Relaxed structures from a DFT study of ZrCl4 adsorbed on bare Cu(111)

They can include metastable forms and reference structures, such as a clean host or a free molecule. Learned potentials proposed many of the starting structures, and made any amorphous part.

A slab (Cl4Cu64Zr), relaxed in r2SCAN+rVV10 with the first 32 atoms held:
69
Lattice="10.07 0 0 -5.035 8.7209 0 0 0 27" pbc="T T F"
Cu 0 1.454 5
Cu 2.518 1.454 5
Cu 5.035 1.454 5
Cu 7.553 1.454 5
Cu -1.259 3.634 5
Cu 1.259 3.634 5
Cu 3.776 3.634 5
Cu 6.294 3.634 5
Cu -2.518 5.814 5
Cu 0 5.814 5
Cu 2.518 5.814 5
Cu 5.035 5.814 5
Cu -3.776 7.994 5
Cu -1.259 7.994 5
Cu 1.259 7.994 5
Cu 3.776 7.994 5
Cu 1.259 0.727 7.056
Cu 3.776 0.727 7.056
Cu 6.294 0.727 7.056
Cu 8.811 0.727 7.056
Cu 0 2.907 7.056
Cu 2.518 2.907 7.056
Cu 5.035 2.907 7.056
Cu 7.553 2.907 7.056
Cu -1.259 5.087 7.056
Cu 1.259 5.087 7.056
Cu 3.776 5.087 7.056
Cu 6.294 5.087 7.056
Cu -2.518 7.267 7.056
Cu 0 7.267 7.056
Cu 2.518 7.267 7.056
Cu 5.035 7.267 7.056
Cu 3.734 2.158 9.046
Cu 2.446 4.397 9.044
Cu 2.475 0.032 9.116
Cu 4.994 0.014 9.092
Cu 7.517 0.019 9.091
Cu 10.037 0.024 9.095
Cu 6.257 2.213 9.108
Cu 8.782 2.2 9.096
Cu -0.027 4.371 9.12
Cu 5.042 4.408 9.078
Cu 7.508 4.371 9.122
Cu -1.306 6.556 9.086
Cu 1.217 6.559 9.092
Cu 3.755 6.551 9.115
Cu 6.243 6.561 9.121
Cu 1.248 2.213 9.171
Cu 3.718 3.655 10.877
Cu -0.052 1.479 11.131
Cu 4.987 1.46 11.098
Cu 7.519 1.464 11.118
Cu -1.311 3.653 11.115
Cu -2.574 5.839 11.123
Cu -0.073 5.858 11.117
Cu 2.45 5.854 11.101
Cu -3.835 8.025 11.11
Cu -1.312 7.998 11.118
Cu 1.209 8.021 11.106
Cu 3.725 8.042 11.118
Cu 6.239 3.639 11.242
Cu 2.491 1.47 11.268
Cu 1.208 3.69 11.261
Cu 4.962 5.847 11.259
Zr 3.716 3.64 13.308
Cl 3.014 1.295 13.691
Cl 6.077 2.999 13.679
Cl 1.355 4.279 13.69
Cl 4.418 5.987 13.682

A slab (Cl4Cu64Zr), relaxed in r2SCAN+rVV10 with the first 32 atoms held:
69
Lattice="10.07 0 0 -5.035 8.7209 0 0 0 27" pbc="T T F"
Cu 0 1.454 5
Cu 2.518 1.454 5
Cu 5.035 1.454 5
Cu 7.553 1.454 5
Cu -1.259 3.634 5
Cu 1.259 3.634 5
Cu 3.776 3.634 5
Cu 6.294 3.634 5
Cu -2.518 5.814 5
Cu 0 5.814 5
Cu 2.518 5.814 5
Cu 5.035 5.814 5
Cu -3.776 7.994 5
Cu -1.259 7.994 5
Cu 1.259 7.994 5
Cu 3.776 7.994 5
Cu 1.259 0.727 7.056
Cu 3.776 0.727 7.056
Cu 6.294 0.727 7.056
Cu 8.811 0.727 7.056
Cu 0 2.907 7.056
Cu 2.518 2.907 7.056
Cu 5.035 2.907 7.056
Cu 7.553 2.907 7.056
Cu -1.259 5.087 7.056
Cu 1.259 5.087 7.056
Cu 3.776 5.087 7.056
Cu 6.294 5.087 7.056
Cu -2.518 7.267 7.056
Cu 0 7.267 7.056
Cu 2.518 7.267 7.056
Cu 5.035 7.267 7.056
Cu -1.326 6.584 9.043
Cu 1.257 6.588 9.046
Cu 2.495 0.018 9.12
Cu 7.504 0.021 9.116
Cu 10.033 0.034 9.086
Cu 1.227 2.213 9.122
Cu 3.744 2.195 9.096
Cu 6.257 2.197 9.095
Cu 8.769 2.214 9.121
Cu -0.038 4.331 9.078
Cu 2.471 4.376 9.108
Cu 5.001 4.382 9.091
Cu 7.533 4.374 9.115
Cu 3.743 6.569 9.092
Cu 6.257 6.567 9.092
Cu -0.034 8.713 9.171
Cu -0.047 5.854 10.877
Cu -0.05 1.49 11.123
Cu 2.474 1.489 11.115
Cu 4.987 1.485 11.131
Cu 7.496 1.489 11.11
Cu 3.75 3.657 11.118
Cu 6.227 3.654 11.118
Cu 4.987 5.844 11.106
Cu -2.586 5.853 11.101
Cu 2.488 5.852 11.098
Cu -3.851 8.036 11.117
Cu 3.746 8.038 11.118
Cu 1.227 3.678 11.242
Cu -1.323 3.681 11.26
Cu -1.333 8.011 11.26
Cu 1.23 8.009 11.269
Zr -0.037 5.863 13.308
Cl -1.714 4.078 13.683
Cl 1.703 4.144 13.678
Cl -1.776 7.584 13.688
Cl 1.637 7.649 13.692

A slab (Cl4Cu64Zr), relaxed in r2SCAN+rVV10 with the first 32 atoms held:
69
Lattice="10.07 0 0 -5.035 8.7209 0 0 0 27" pbc="T T F"
Cu 0 1.454 5
Cu 2.518 1.454 5
Cu 5.035 1.454 5
Cu 7.553 1.454 5
Cu -1.259 3.634 5
Cu 1.259 3.634 5
Cu 3.776 3.634 5
Cu 6.294 3.634 5
Cu -2.518 5.814 5
Cu 0 5.814 5
Cu 2.518 5.814 5
Cu 5.035 5.814 5
Cu -3.776 7.994 5
Cu -1.259 7.994 5
Cu 1.259 7.994 5
Cu 3.776 7.994 5
Cu 1.259 0.727 7.056
Cu 3.776 0.727 7.056
Cu 6.294 0.727 7.056
Cu 8.811 0.727 7.056
Cu 0 2.907 7.056
Cu 2.518 2.907 7.056
Cu 5.035 2.907 7.056
Cu 7.553 2.907 7.056
Cu -1.259 5.087 7.056
Cu 1.259 5.087 7.056
Cu 3.776 5.087 7.056
Cu 6.294 5.087 7.056
Cu -2.518 7.267 7.056
Cu 0 7.267 7.056
Cu 2.518 7.267 7.056
Cu 5.035 7.267 7.056
Cu 2.485 0.021 9.096
Cu 5.006 0.028 9.114
Cu 10.028 0.022 9.099
Cu -1.274 2.223 9.064
Cu 1.221 2.204 9.098
Cu 3.756 2.194 9.125
Cu 6.229 2.218 9.105
Cu -0.046 4.377 9.11
Cu 2.482 4.384 9.087
Cu 5.01 4.382 9.113
Cu 7.522 4.364 9.149
Cu -1.293 6.56 9.091
Cu 1.221 6.565 9.095
Cu 3.74 6.567 9.102
Cu 6.259 6.555 9.096
Cu 2.477 8.719 9.052
Cu 7.53 1.452 10.964
Cu -0.043 1.465 11.128
Cu 2.457 1.476 11.113
Cu 1.234 3.669 11.114
Cu 3.707 3.672 11.116
Cu 2.469 5.846 11.126
Cu -2.566 5.865 11.116
Cu -0.044 5.855 11.103
Cu 4.975 5.875 11.115
Cu -3.829 8.025 11.13
Cu -1.326 8.004 11.115
Cu 1.228 8.006 11.139
Cu 4.978 1.459 11.218
Cu -1.28 3.652 11.223
Cu 6.225 3.682 11.217
Cu 3.719 8.036 11.166
Zr 7.322 1.857 13.422
Cl 5.092 0.71 13.536
Cl -0.765 3.374 13.57
Cl 5.996 3.948 13.622
Cl 8.384 0.154 14.658

A slab (Cl4Cu64Zr), relaxed in rev-vdW-DF2 with the first 32 atoms held:
69
Lattice="10.204 0 0 -5.102 8.8369 0 0 0 27.3591" pbc="T T F"
Cu 0 1.473 5.066
Cu 2.551 1.473 5.066
Cu 5.102 1.473 5.066
Cu 7.653 1.473 5.066
Cu -1.276 3.682 5.066
Cu 1.276 3.682 5.066
Cu 3.826 3.682 5.066
Cu 6.378 3.682 5.066
Cu -2.551 5.891 5.066
Cu 0 5.891 5.066
Cu 2.551 5.891 5.066
Cu 5.102 5.891 5.066
Cu -3.826 8.1 5.066
Cu -1.276 8.1 5.066
Cu 1.276 8.1 5.066
Cu 3.826 8.1 5.066
Cu 1.276 0.737 7.15
Cu 3.826 0.737 7.15
Cu 6.378 0.737 7.15
Cu 8.928 0.737 7.15
Cu 0 2.946 7.15
Cu 2.551 2.946 7.15
Cu 5.102 2.946 7.15
Cu 7.653 2.946 7.15
Cu -1.276 5.155 7.15
Cu 1.276 5.155 7.15
Cu 3.826 5.155 7.15
Cu 6.378 5.155 7.15
Cu -2.551 7.364 7.15
Cu 0 7.364 7.15
Cu 2.552 7.364 7.15
Cu 5.102 7.364 7.15
Cu 2.53 0.017 9.24
Cu 7.606 0.02 9.236
Cu 10.168 0.034 9.203
Cu 1.245 2.241 9.242
Cu 3.796 2.222 9.215
Cu 6.342 2.224 9.214
Cu 8.887 2.241 9.242
Cu -0.036 4.386 9.194
Cu 2.505 4.433 9.226
Cu 5.069 4.439 9.208
Cu 7.634 4.43 9.233
Cu -1.342 6.671 9.161
Cu 1.277 6.675 9.163
Cu 3.796 6.655 9.211
Cu 6.341 6.653 9.211
Cu -0.033 8.828 9.29
Cu -0.044 5.927 11.014
Cu -2.615 5.927 11.247
Cu 2.523 5.926 11.244
Cu -0.047 1.508 11.273
Cu 2.511 1.505 11.267
Cu 5.056 1.499 11.281
Cu 7.599 1.505 11.261
Cu 3.802 3.703 11.264
Cu 6.314 3.699 11.264
Cu 5.057 5.918 11.258
Cu -3.898 8.139 11.264
Cu 3.799 8.142 11.263
Cu -1.337 3.729 11.404
Cu 1.245 3.726 11.388
Cu -1.345 8.111 11.407
Cu 1.248 8.109 11.414
Zr -0.036 5.934 13.469
Cl -1.715 4.156 13.86
Cl 1.696 4.218 13.869
Cl -1.77 7.65 13.873
Cl 1.638 7.713 13.87

A slab (Cl4Cu64Zr), relaxed in vdW-DF2 with the first 32 atoms held:
69
Lattice="10.6168 0 0 -5.3084 9.1944 0 0 0 28.4661" pbc="T T F"
Cu 0 1.533 5.271
Cu 2.655 1.533 5.271
Cu 5.308 1.533 5.271
Cu 7.963 1.533 5.271
Cu -1.327 3.831 5.271
Cu 1.327 3.831 5.271
Cu 3.981 3.831 5.271
Cu 6.636 3.831 5.271
Cu -2.655 6.13 5.271
Cu 0 6.13 5.271
Cu 2.655 6.13 5.271
Cu 5.308 6.13 5.271
Cu -3.981 8.428 5.271
Cu -1.327 8.428 5.271
Cu 1.327 8.428 5.271
Cu 3.981 8.428 5.271
Cu 1.327 0.766 7.439
Cu 3.981 0.766 7.439
Cu 6.636 0.766 7.439
Cu 9.289 0.766 7.439
Cu 0 3.065 7.439
Cu 2.655 3.065 7.439
Cu 5.308 3.065 7.439
Cu 7.963 3.065 7.439
Cu -1.327 5.363 7.439
Cu 1.327 5.363 7.439
Cu 3.981 5.363 7.439
Cu 6.636 5.363 7.439
Cu -2.655 7.662 7.439
Cu 0 7.662 7.439
Cu 2.655 7.662 7.439
Cu 5.308 7.662 7.439
Cu 2.632 0.015 9.583
Cu 5.296 0.004 9.615
Cu 7.923 0.002 9.606
Cu 10.591 0.016 9.569
Cu -1.347 2.334 9.605
Cu 1.303 2.319 9.586
Cu 3.955 2.312 9.578
Cu 6.613 2.313 9.575
Cu -0.036 4.604 9.596
Cu 2.63 4.612 9.571
Cu 5.285 4.615 9.578
Cu 7.955 4.608 9.616
Cu -1.345 6.907 9.569
Cu 1.304 6.926 9.595
Cu 3.953 6.908 9.587
Cu 6.612 6.909 9.583
Cu -0.008 1.527 11.714
Cu 2.633 1.547 11.734
Cu 5.27 1.572 11.714
Cu 7.934 1.553 11.693
Cu 1.331 3.849 11.722
Cu 3.959 3.846 11.743
Cu 6.585 3.848 11.716
Cu 2.64 6.12 11.724
Cu 5.286 6.144 11.734
Cu -2.687 6.175 11.727
Cu -0.028 6.151 11.726
Cu -4.011 8.447 11.746
Cu -1.382 8.437 11.727
Cu 3.983 8.44 11.714
Cu -1.353 3.834 11.826
Cu 1.314 8.454 11.825
Cl -1.289 3.979 14.347
Cl 1.214 8.378 14.345
Zr -0.034 6.177 14.523
Cl 1.777 5.149 15.68
Cl -1.829 7.199 15.708
